Relaxed surfaces of GaSn7Nb10V14H2 (Pmmm)

Miller indices refer to the conventional cell with roughly a = 5.2 Å, b = 5.2 Å, c = 20.5 Å. A slab's termination, or an adsorbate's site, needn't be the most stable one. Unless it was free, the lattice is the bulk crystal's, which may come from another functional.

A (001) slab (1 Ga, 2 H, 10 Nb, 7 Sn and 14 V atoms, net moment 0.8 μB), relaxed in r2SCAN with the first 16 atoms held:
34
Lattice="5.1764 0 0 -0.0082 5.1683 0 0 0 33.964" pbc="T T F"
V 0.003 2.626 12.608
V 3.905 0.043 13.764
Sn 2.624 2.592 13.782
V 1.347 5.141 13.824
V 0.066 2.562 15.042
Sn 0.033 0.005 16.279
V 2.656 1.282 16.257
V 2.578 3.896 16.3
V 5.168 2.616 17.515
V 3.887 0.038 18.733
Sn 2.61 2.586 18.776
V 1.329 5.135 18.793
V 0.055 2.552 19.95
V 2.584 1.293 21.265
V 2.538 3.887 21.304
Sn 5.15 5.164 21.254
Nb 0.069 2.768 7.432
Sn 2.654 2.611 8.575
Nb 1.305 0.018 8.761
Nb 4.005 0.023 8.758
Nb 0.062 2.583 9.952
V 2.681 1.298 11.204
V 2.648 3.88 11.213
Sn 0.071 0.002 11.358
Nb 5.162 2.583 22.541
Sn 2.571 2.578 23.789
Nb 3.883 0.001 23.899
Nb 1.262 5.159 23.902
Nb 5.161 2.58 25.451
Nb 2.568 1.288 26.391
Nb 2.571 3.868 26.4
Ga 5.153 5.163 26.366
H 1.206 2.577 27.059
H 3.935 2.573 27.054

A (001) slab (1 Ga, 2 H, 10 Nb, 7 Sn and 14 V atoms, net moment 2.6 μB), relaxed in r2SCAN with the first 16 atoms held:
34
Lattice="5.1764 0 0 -0.0082 5.1683 0 0 0 34.0357" pbc="T T F"
V 0.066 2.562 12.39
Sn 0.033 0.005 13.627
V 2.656 1.282 13.605
V 2.578 3.896 13.648
V 5.168 2.616 14.863
V 3.887 0.038 16.081
Sn 2.61 2.586 16.124
V 1.329 5.135 16.141
V 0.055 2.552 17.298
V 2.584 1.293 18.613
Sn 5.15 5.164 18.602
V 2.538 3.887 18.652
Nb -0.002 2.583 19.864
Sn 2.583 2.58 21.18
Nb 1.265 5.165 21.277
Nb 3.895 5.165 21.295
Nb 5.08 2.572 7.479
Sn 0.119 0.015 8.592
V 2.733 1.349 8.678
V 2.637 3.813 8.669
V 0.01 2.615 9.824
V 3.915 0.071 11.101
Sn 2.622 2.609 11.154
V 1.341 5.156 11.164
Nb 5.171 2.583 22.519
Ga -0.005 5.165 23.815
Nb 2.589 1.249 23.908
Nb 2.581 3.911 23.92
H 1.2 2.575 23.968
H 3.969 2.582 23.97
Nb -0.004 2.581 25.428
Nb 1.239 5.16 26.317
Nb 3.922 5.165 26.317
Sn 2.585 2.578 26.758

A (010) slab (2 Ga, 4 H, 20 Nb, 14 Sn and 28 V atoms, net moment 2.1 μB), relaxed in r2SCAN with the first 34 atoms held:
68
Lattice="5.1764 0 0 -0.0658 20.5723 0 0 0 23.8589" pbc="T T F"
Nb 2.586 0.01 9.918
V 2.592 5.301 9.972
V 2.52 10.308 9.958
V 2.481 15.312 9.965
V 5.122 6.616 11.23
V 5.11 11.524 11.238
Nb 5.113 19.176 11.245
H 1.258 0 11.271
H 3.927 0.002 11.26
Nb 0.006 1.399 11.285
Sn 2.594 2.734 11.259
Nb 0.002 4.051 11.262
Sn 2.566 7.79 11.263
V 0.009 9.051 11.293
Sn 2.552 12.784 11.267
V -0.003 13.959 11.301
Nb 5.117 16.524 11.268
Sn 2.525 17.841 11.271
V 2.638 5.262 12.565
V 2.598 10.266 12.572
V 2.527 15.274 12.558
Nb 2.533 20.565 12.612
Ga 0.008 0.002 13.849
Nb 1.282 2.62 13.845
Nb 3.911 2.639 13.845
Sn 0.026 5.313 13.843
V 3.848 7.774 13.813
Sn -0.025 10.289 13.849
V 3.83 12.743 13.815
V 1.297 7.834 13.883
V 1.279 12.803 13.886
Sn 5.101 15.264 13.856
Nb 1.215 17.939 13.854
Nb 3.845 17.957 13.854
Nb 2.539 20.56 7.437
V 2.612 5.494 7.594
V 2.589 10.306 7.634
V 2.532 15.076 7.601
Ga 0.011 0 8.629
Sn 0.007 5.257 8.559
Sn -0.032 10.271 8.631
Sn 5.097 15.301 8.571
Nb 1.344 2.577 8.693
Nb 3.859 2.561 8.709
Nb 1.273 17.981 8.709
Nb 3.784 18.02 8.71
V 1.347 7.813 8.826
V 3.818 7.755 8.817
V 3.794 12.748 8.82
V 1.31 12.795 8.839
V 2.523 10.292 15.137
V 2.493 15.318 15.147
V 2.594 5.244 15.185
Nb 2.525 20.57 15.411
V -0.011 6.608 16.2
V 0.087 8.949 16.191
V -0.034 11.623 16.179
V 0.056 13.888 16.16
Nb 0.013 1.368 16.289
Nb 0.023 4.093 16.328
Nb 5.114 16.461 16.342
Nb -0.059 19.193 16.274
Sn 2.635 7.764 16.524
Sn 2.606 12.789 16.523
Sn 2.605 2.769 16.599
Sn 2.52 17.773 16.594
H 1.215 20.561 16.903
H 3.845 20.564 16.901

A (101) slab (3 Ga, 6 H, 30 Nb, 21 Sn and 42 V atoms, net moment 0.3 μB), relaxed in r2SCAN with the first 42 atoms held:
102
Lattice="5.1683 0 0 -0.0015 21.2297 0 0 0 29.4695" pbc="T T F"
V 2.55 14.805 11.744
Sn 2.593 3.287 11.999
V 5.137 8.549 12
Nb 5.165 19.008 12.047
V 2.614 12.461 12.406
Nb 1.241 0.629 12.673
Nb 3.936 0.649 12.677
Sn 0.003 11.254 12.675
V 2.561 10.047 12.944
Nb 0.009 3.5 13.303
V 0.038 13.959 13.35
Sn 2.582 19.221 13.351
V 2.625 7.703 13.606
Sn 0.012 6.42 13.854
H 2.585 0.968 13.968
V 1.296 16.733 13.985
V 3.889 16.782 14.016
Nb 2.594 5.203 14.186
V 0.043 9.139 14.56
Sn 2.589 14.315 14.573
Nb 0.001 19.639 14.6
Nb 2.572 2.632 14.836
Ga 0.008 1.278 15.183
V 1.284 11.863 15.153
V 3.899 11.923 15.213
Nb 2.611 21.154 15.53
Nb 0.014 4.147 15.766
Sn 2.595 9.472 15.793
V 5.14 14.647 15.807
Nb 2.589 18.583 16.181
V 1.294 7.004 16.35
H 2.6 1.589 16.398
V 3.887 7.053 16.381
Sn 0.003 17.366 16.512
V 2.558 16.083 16.76
Sn 2.601 4.565 17.015
V 5.145 9.827 17.016
Nb 0.005 20.286 17.063
V 2.623 13.74 17.422
Nb 1.249 1.907 17.689
Nb 3.944 1.927 17.693
Sn 0.012 12.532 17.691
Sn 5.083 9.893 7.578
Nb 1.194 20.51 7.717
Nb 3.992 20.488 7.746
V 2.515 10.898 7.871
Sn 2.612 17.877 8.13
Nb 0.027 1.959 8.26
V 2.485 9.079 8.275
V 0.055 12.562 8.536
Sn 5.146 5.159 8.651
H 2.582 20.865 8.893
V 2.571 6.366 8.978
Nb 2.558 3.901 9.216
V 3.983 15.519 9.162
V 1.392 15.571 9.277
Nb 0.027 18.356 9.376
Sn 2.615 13.083 9.531
V 0.034 7.885 9.574
Nb 2.581 1.356 9.671
V 1.243 10.632 10.18
Ga 0.007 21.182 10.205
V 3.886 10.655 10.272
Nb 2.595 19.843 10.46
Nb 0.004 2.841 10.639
V 5.145 13.408 10.832
Sn 2.581 8.235 10.901
Nb 2.584 17.32 11.092
H 2.592 0.332 11.311
V 1.305 5.711 11.253
V 3.859 5.745 11.33
Sn 5.159 16.142 11.595
V 2.563 11.323 17.935
V 0.009 15.22 18.346
Nb 0.014 4.789 18.442
Sn 2.598 20.506 18.368
V 2.638 8.991 18.603
Sn 0.039 7.674 18.719
H 2.591 2.361 19.003
V 1.311 18.035 19.037
V 3.893 18.06 19.101
Nb 2.611 6.481 19.231
V 0.009 10.389 19.552
Sn 2.566 15.525 19.55
Nb 0.013 20.953 19.693
V 3.912 13.149 20.039
Nb 2.602 3.909 20.095
V 1.185 13.144 20.063
Ga 0.012 2.583 20.186
Nb 2.616 1.258 20.566
V 5.133 15.916 20.646
Nb 0 5.793 20.921
Sn 2.559 10.816 20.853
V 3.87 8.351 21.023
V 1.216 8.355 21.12
Nb 2.622 19.98 21.214
V 2.594 17.503 21.354
H 2.561 2.768 21.747
V 5.115 11.273 21.749
Sn 0.023 18.657 21.711
Nb 5.113 0.393 22.034
Sn 2.583 6.105 22.144

A (100) slab (2 Ga, 4 H, 20 Nb, 14 Sn and 28 V atoms, net moment 2.6 μB), relaxed in r2SCAN with the first 29 atoms held:
68
Lattice="5.1683 0 0 -0.0097 20.5724 0 0 0 25.1025" pbc="T T F"
Nb 2.564 1.397 11.248
Nb 2.585 4.049 11.244
Sn 0.004 5.311 11.22
V 2.552 9.05 11.221
V 2.542 13.957 11.217
Ga 0 0 11.254
V 2.617 6.615 11.292
Sn -0.005 10.286 11.254
V 2.606 11.523 11.288
Sn 5.155 15.262 11.289
Nb 2.573 16.523 11.265
Nb 2.595 19.175 11.261
H 2.592 0.005 12.508
Nb 0.005 2.64 12.519
Nb 5.157 17.959 12.536
V 0.035 7.776 12.566
V 0.03 12.745 12.569
Nb 1.241 -0.001 13.838
Nb 3.936 0.017 13.847
Sn 2.593 2.741 13.832
V 1.286 5.269 13.782
V 3.879 5.308 13.824
Sn 2.586 7.797 13.843
V 1.276 10.273 13.806
Sn 2.58 12.792 13.842
V 3.89 10.316 13.879
V 1.288 15.281 13.861
V 3.881 15.32 13.903
Sn 2.574 17.848 13.853
V 0.004 8.346 7.566
V 0.01 12.254 7.577
Sn 2.661 2.681 8.491
Sn 2.637 17.859 8.514
Sn 2.568 7.794 8.574
Sn 2.571 12.778 8.569
Nb 1.214 20.566 8.693
Nb 3.984 20.554 8.717
V 1.361 5.227 8.84
V 3.924 15.27 8.844
V 3.836 5.305 8.855
V 1.267 10.276 8.852
V 3.911 10.306 8.891
V 1.412 15.296 8.961
Nb 0.076 2.546 9.801
Nb 0.052 17.999 9.825
V 5.135 7.84 9.932
V 5.12 12.791 9.943
H 2.582 20.567 9.98
V 5.134 7.808 15.128
V 5.128 12.767 15.129
H 2.589 0.009 15.209
Nb 0.012 2.626 15.226
Nb -0.003 17.944 15.258
V 2.718 6.49 16.161
V 2.592 9.099 16.189
V 2.678 11.399 16.169
V 2.481 14.096 16.166
Ga 5.154 0.007 16.396
Nb 2.658 3.95 16.434
Nb 2.555 16.651 16.444
Nb 2.571 1.361 16.538
Sn 0.1 5.341 16.538
Sn 0.053 10.264 16.53
Nb 2.577 19.219 16.535
Sn 5.103 15.217 16.591
Nb 5.108 2.601 17.662
Nb 5.01 18.018 17.701
H 2.516 20.567 17.995

A (011) slab (3 Ga, 6 H, 30 Nb, 21 Sn and 42 V atoms, net moment 3.6 μB), relaxed in r2SCAN with the first 45 atoms held:
102
Lattice="5.1764 0 0 -0.074 21.2092 0 0 0 29.7585" pbc="T T F"
V 1.271 12.406 11.747
V 3.821 12.365 11.664
Sn 2.594 2.023 11.759
Nb 0.002 3.3 12.082
V 2.52 9.686 12.342
Sn 5.093 14.8 12.317
Nb 2.525 20.244 12.403
V 5.122 5.796 12.676
Sn 2.566 6.926 12.995
Nb 1.207 17.394 12.967
Nb 3.837 17.412 12.972
V 0.009 8.142 13.33
V 2.638 4.157 13.641
V 2.481 14.538 13.569
Ga -0.066 19.952 13.605
V 5.11 10.553 13.88
Nb 1.282 1.283 14.238
Nb 3.911 1.301 14.243
Sn 2.552 11.769 14.215
V -0.003 12.899 14.534
Nb 2.52 19.66 14.807
Sn 0.026 3.895 14.893
V 2.598 9.009 14.867
Nb 5.117 15.396 15.128
V 1.297 6.33 15.546
V 3.848 6.289 15.463
Sn 2.525 16.672 15.451
Nb 5.113 17.973 15.752
V 2.6 3.569 16.149
Sn -0.025 8.719 16.111
V 2.527 13.869 16.074
H 1.192 19.321 16.116
H 3.861 19.326 16.106
Nb -0.06 20.674 16.471
V 3.83 11.108 16.677
Sn 2.602 0.766 16.772
V 1.279 11.149 16.76
Nb 0.01 2.043 17.095
Sn 5.101 13.543 17.33
V 2.529 8.429 17.355
Nb 2.533 18.987 17.416
V 5.13 4.539 17.689
Sn 2.575 5.669 18.008
Nb 1.215 16.137 17.98
Nb 3.845 16.155 17.985
Nb 2.597 0.432 7.336
Sn 2.543 8.237 7.928
V 5.111 7.062 8.01
Nb 1.246 18.827 8.028
Nb 3.783 18.826 8.024
Ga 0.007 0.079 8.511
V -0.017 9.243 8.589
V 2.488 15.914 8.649
V 2.624 5.456 8.752
Sn 2.46 13.001 9.069
Nb 1.353 2.498 9.195
Nb 3.844 2.495 9.201
V 5.008 11.799 9.239
V 5.095 14.139 9.63
Nb 2.52 20.984 9.703
Sn 0.026 5.047 9.836
V 2.589 10.281 9.894
Nb 5.097 16.674 9.992
V 3.835 7.471 10.47
Sn 2.514 17.973 10.471
V 1.276 7.547 10.568
Nb 5.105 19.274 10.685
V 2.522 15.157 10.995
V 2.598 4.805 11.118
H 1.212 20.603 11.083
H 3.83 20.608 11.079
Sn 5.139 9.922 11.212
Nb 0.008 0.742 11.372
V 0.036 6.878 18.313
V 2.649 2.9 18.63
V 2.494 13.321 18.618
Ga -0.055 18.729 18.594
V 5.128 9.268 18.859
Sn 2.597 10.533 19.086
Nb 1.291 0.033 19.329
Nb 3.933 0.06 19.319
V 0.06 11.654 19.475
V 2.599 7.754 19.834
Sn 0.057 2.712 19.87
Nb 5.11 14.078 20.176
Nb 2.53 18.345 20.175
V 3.775 5.045 20.366
V 1.346 5.127 20.394
Sn 2.528 15.392 20.594
Nb -0.053 16.816 20.612
V 2.641 2.313 21.008
V 2.525 12.496 21.002
Sn 5.141 7.398 21.148
Nb -0.046 19.519 21.341
V 3.835 9.816 21.406
V 1.234 9.892 21.404
H 1.216 17.984 21.584
H 3.856 17.986 21.578
Nb 0.043 0.864 21.929
Sn 2.548 20.776 22.033
V 2.521 7.003 22.068
Sn 5.068 12.138 22.301

A (012) slab (3 Ga, 6 H, 30 Nb, 21 Sn and 42 V atoms, net moment 0.6 μB), relaxed in r2SCAN with the first 38 atoms held:
102
Lattice="5.1764 0 0 -0.0822 23.0187 0 0 0 28.5717" pbc="T T F"
Sn 5.085 15.952 11.944
H 1.176 21.856 12.018
H 3.844 21.863 12.009
Sn 0.018 4.748 12.083
V 5.102 11.467 12.544
Nb 0.006 0.08 12.658
Sn 2.544 12.58 13.136
V 2.472 15.424 13.108
Nb 1.199 18.343 13.143
Sn 2.594 1.285 13.235
V 2.592 4.157 13.238
V 3.839 6.961 13.161
V 2.59 9.744 13.172
Nb 3.829 18.359 13.152
Nb 2.517 21.247 13.213
V 1.289 6.983 13.251
V -0.011 13.614 13.694
Nb 0.002 2.46 13.829
Sn -0.033 9.191 14.323
Ga -0.074 20.7 14.323
Nb 5.109 15.921 14.817
V 5.122 4.767 14.952
V 3.821 11.399 15.395
V 2.519 14.225 15.408
Sn 2.517 17.097 15.41
Nb 2.512 20.153 15.432
Nb 1.282 0.022 15.494
Nb 3.911 0.039 15.502
V 2.638 2.958 15.537
Sn 2.566 5.801 15.509
V 2.52 8.637 15.474
V 1.271 11.421 15.485
Nb 5.105 18.301 15.987
V 0.009 6.914 16.102
Sn 5.093 13.633 16.563
H 1.184 19.537 16.637
H 3.853 19.544 16.628
Sn 0.026 2.43 16.702
H 3.942 1.049 7.03
H 1.286 1.052 7.036
Sn 0.07 7.092 7.51
Nb 0.023 2.054 8.043
V 5.028 13.691 8.266
Nb 2.619 0.681 8.359
Sn 2.62 3.622 8.388
Sn 2.461 14.873 8.379
V 2.493 17.836 8.611
Nb 1.262 20.744 8.619
Nb 3.763 20.739 8.612
V 2.61 6.522 8.713
V 2.589 12.014 8.763
V 3.872 9.072 8.858
V 1.339 9.186 8.858
Nb 0.037 4.733 9.148
V 5.088 15.856 9.18
Sn -0.023 11.399 9.742
Ga -0.075 22.992 9.754
Nb 5.093 18.293 10.049
V 5.062 7.006 10.368
V 2.508 16.564 10.724
Nb 1.295 2.333 10.769
Nb 3.915 2.32 10.774
V 2.627 5.19 10.811
V 3.815 13.67 10.753
Sn 2.509 19.423 10.841
Nb 2.51 22.477 10.769
V 2.531 10.912 10.908
V 1.249 13.708 10.887
Sn 2.525 8.03 11.02
Nb 5.097 20.632 11.347
V -0.003 9.2 11.531
V 5.115 9.189 17.117
Nb -0.068 20.751 17.323
Sn 2.586 10.368 17.631
V 2.58 7.477 17.739
V 3.864 4.679 17.758
V 2.486 13.223 17.84
Sn 2.521 21.968 17.812
V 2.603 1.814 17.92
V 1.295 4.721 17.889
Nb 1.196 16.049 17.866
Nb 3.818 16.041 17.874
Nb 2.518 18.877 17.883
V 0.047 11.378 18.29
Nb 0.019 0.102 18.585
Sn 5.134 6.992 18.906
Ga 5.104 18.393 18.936
V 0.021 2.532 19.466
Nb 5.08 13.673 19.491
V 3.772 9.208 19.79
V 1.233 9.323 19.787
V 2.522 6.372 19.882
V 2.497 11.889 19.947
V 2.62 0.56 20.041
Nb 1.255 20.666 20.037
Nb 3.779 20.66 20.032
Nb 2.507 17.805 20.186
Sn 2.649 3.517 20.263
Sn 2.493 14.802 20.347
V 0.081 4.696 20.377
Nb 5.081 16.162 20.449
Sn 5.041 11.292 21.146

A (102) slab (3 Ga, 6 H, 30 Nb, 21 Sn and 42 V atoms, net moment 0.3 μB), relaxed in r2SCAN with the first 54 atoms held:
102
Lattice="5.1683 0 0 0.0066 23.0601 0 0 0 30.7799" pbc="T T F"
Sn 2.578 5.791 11.894
Sn 2.574 17.115 12.008
H 2.575 20.154 11.963
Nb 2.562 21.967 12.448
V 2.606 10.311 12.556
Nb 5.165 0.588 13.026
V 1.277 3.504 12.974
V 3.871 3.558 12.994
V 5.129 6.404 13.01
Sn 5.163 9.191 13.081
Nb 5.161 17.794 13.136
Ga 5.167 20.721 13.081
V 0.03 11.978 13.151
V 1.288 14.824 13.168
V 3.881 14.879 13.188
V 2.552 8.071 13.606
Nb 2.603 19.476 13.714
Sn 2.584 1.268 14.154
H 2.59 21.289 14.199
Sn 2.58 12.592 14.268
V 2.617 5.928 14.763
Nb 2.581 17.108 14.908
Sn 0.004 4.73 15.284
Nb 0.001 1.76 15.38
V 0.035 7.537 15.38
V 1.276 10.325 15.367
V 3.89 10.397 15.413
V 5.132 13.184 15.4
Nb 5.165 18.962 15.4
Nb 1.239 21.881 15.39
Nb 3.934 21.901 15.39
Sn 5.163 15.991 15.496
Nb 2.585 3.614 15.872
V 2.55 14.794 16.017
Sn 2.586 8.13 16.512
Sn 2.582 19.453 16.626
H 2.583 22.493 16.581
Nb 2.564 1.246 17.066
V 2.614 12.65 17.174
Nb 0.005 2.927 17.644
V 1.286 5.843 17.592
V 3.879 5.897 17.612
V 5.137 8.743 17.628
Ga 0 0 17.699
Sn 0.003 11.53 17.699
V 0.038 14.317 17.769
V 1.296 17.163 17.786
V 3.889 17.218 17.806
Nb 5.17 20.133 17.754
V 2.561 10.41 18.224
Nb 2.611 21.814 18.332
H 2.592 0.567 18.817
Sn 2.593 3.607 18.772
Sn 2.589 14.93 18.886
Sn 2.628 14.75 7.355
Sn 5.061 6.793 8.366
V 2.492 7.834 8.44
Nb 0.039 15.246 8.476
Ga 5.166 18.071 8.632
V 0.045 9.6 8.752
V 3.959 12.631 8.756
V 1.34 12.671 8.853
Nb 2.579 17.234 8.996
V 2.463 6.139 9.184
H 2.573 19.166 9.311
Sn 2.611 10.315 9.628
Nb 2.563 14.824 10.263
V 2.688 3.587 10.398
Sn 0.054 2.372 10.538
V 0.02 5.238 10.74
V 1.232 8.042 10.773
V 5.152 10.897 10.811
Nb 5.16 16.542 10.806
Nb 1.237 19.453 10.78
Nb 3.916 19.473 10.779
Nb 0.096 22.3 10.836
V 3.872 8.089 10.866
Sn 5.135 13.698 11.006
Nb 2.615 1.246 11.316
V 2.53 12.49 11.439
V 2.634 8.277 19.357
Nb 2.568 19.491 19.474
Sn 0.032 7.012 19.761
V 1.194 12.664 19.872
V 3.913 12.666 19.856
V 5.149 15.445 19.897
Nb 5.092 21.495 19.946
Nb 1.255 1.239 19.966
Nb 3.932 1.261 19.961
V 0.006 9.854 19.983
Nb 0.016 4.097 20.175
V 2.529 17.191 20.284
Sn 5.137 18.354 20.255
Nb 2.601 5.927 20.533
Sn 2.554 10.546 21.16
H 2.586 1.641 21.474
Nb 2.544 3.632 21.716
V 3.855 8.177 21.88
V 5.112 11.188 21.932
V 1.197 8.199 21.984
Nb 5.13 5.727 22.315
Sn 2.548 6.135 23.455

A (103) slab (3 Ga, 6 H, 30 Nb, 21 Sn and 42 V atoms, net moment 0.2 μB), relaxed in r2SCAN with the first 39 atoms held:
102
Lattice="5.1683 0 0 0.0148 25.8153 0 0 0 27.9763" pbc="T T F"
V 2.542 11.127 11.75
V 1.268 6.614 11.909
V 3.882 6.693 11.942
Ga 5.167 19.561 11.926
V 2.608 2.18 12.101
Sn 2.591 23.301 12.336
V 0.027 3.874 12.421
Nb 5.161 16.691 12.503
Sn 5.164 1.094 12.828
Nb 2.603 18.449 12.771
H 2.59 20.319 12.924
V 1.288 13.775 13.066
V 3.881 13.832 13.076
V 2.606 9.225 13.271
Sn 2.578 4.659 13.428
Nb 5.176 24.005 13.455
Nb 2.577 0.101 13.606
V 0.03 10.972 13.559
Sn 5.163 8.217 13.988
Nb 1.239 21.115 13.99
Nb 3.934 21.134 13.986
V 5.129 5.462 14.417
Nb 2.581 16.333 14.37
Sn 2.58 11.775 14.548
Nb 5.165 18.244 14.522
V 2.552 7.209 14.705
V 1.277 2.602 14.9
V 3.871 2.659 14.91
Sn 5.163 15.34 15.148
H 2.583 21.93 15.052
Nb 2.57 23.801 15.205
Nb 5.18 25.558 15.473
V 5.132 12.56 15.555
Sn 2.582 18.948 15.64
V 2.55 14.254 15.875
V 1.276 9.741 16.034
V 3.89 9.82 16.067
Ga 5.175 22.688 16.051
V 2.617 5.307 16.226
Sn 2.618 12.633 7.349
Ga 0.011 16.117 8.008
Nb 0.028 13.314 8.364
Nb 2.593 15.366 8.52
H 2.578 17.321 8.475
Sn 5.173 23.613 8.527
V 2.58 24.954 8.51
V 0.002 0.55 8.84
V 3.979 10.811 9.098
Sn 2.574 1.759 9.233
V 1.333 10.86 9.193
Nb 0.048 20.644 9.386
V 2.588 6.2 9.503
Nb 2.587 22.736 9.541
V 0.043 7.939 9.601
Sn 5.151 5.129 9.772
Nb 1.244 17.867 9.873
Nb 3.927 17.872 9.862
Nb 2.566 13.232 10.199
V 5.165 2.38 10.404
Sn 2.608 8.722 10.419
Nb 5.164 15.024 10.433
V 2.556 4.181 10.693
V 1.328 25.284 10.705
V 3.875 25.328 10.768
H 2.596 18.762 10.876
Nb 2.565 20.643 10.975
Sn 5.141 12.266 11.137
Nb 5.168 22.347 11.289
V 5.163 9.48 11.448
Sn 2.578 15.791 11.505
Sn 2.587 0.654 16.474
V 5.17 6.949 16.538
Nb 5.175 19.904 16.696
Sn 0.02 4.128 16.84
Nb 2.612 21.609 16.999
H 2.604 23.503 17.062
V 1.283 16.98 17.21
V 3.882 17 17.252
V 2.604 12.282 17.381
Sn 2.56 7.759 17.563
V 0.008 14.022 17.651
Nb 0.009 1.34 17.759
Nb 2.594 3.217 17.814
Sn 5.145 11.183 18.097
Nb 1.262 24.341 18.066
Nb 3.941 24.365 18.066
V 5.129 8.406 18.418
Nb 2.577 19.511 18.447
Sn 2.558 14.878 18.601
Nb 5.104 21.616 18.599
V 2.523 10.292 18.688
V 3.858 5.614 18.76
V 1.161 5.654 18.856
Nb 2.513 1.161 19.375
V 5.114 15.704 19.413
Sn 5.155 18.578 19.454
H 2.588 24.978 19.492
Nb 5.119 3.303 19.603
V 2.557 17.369 19.571
V 3.669 12.741 19.845
V 1.093 12.922 19.843
Sn 2.534 3.901 20.664
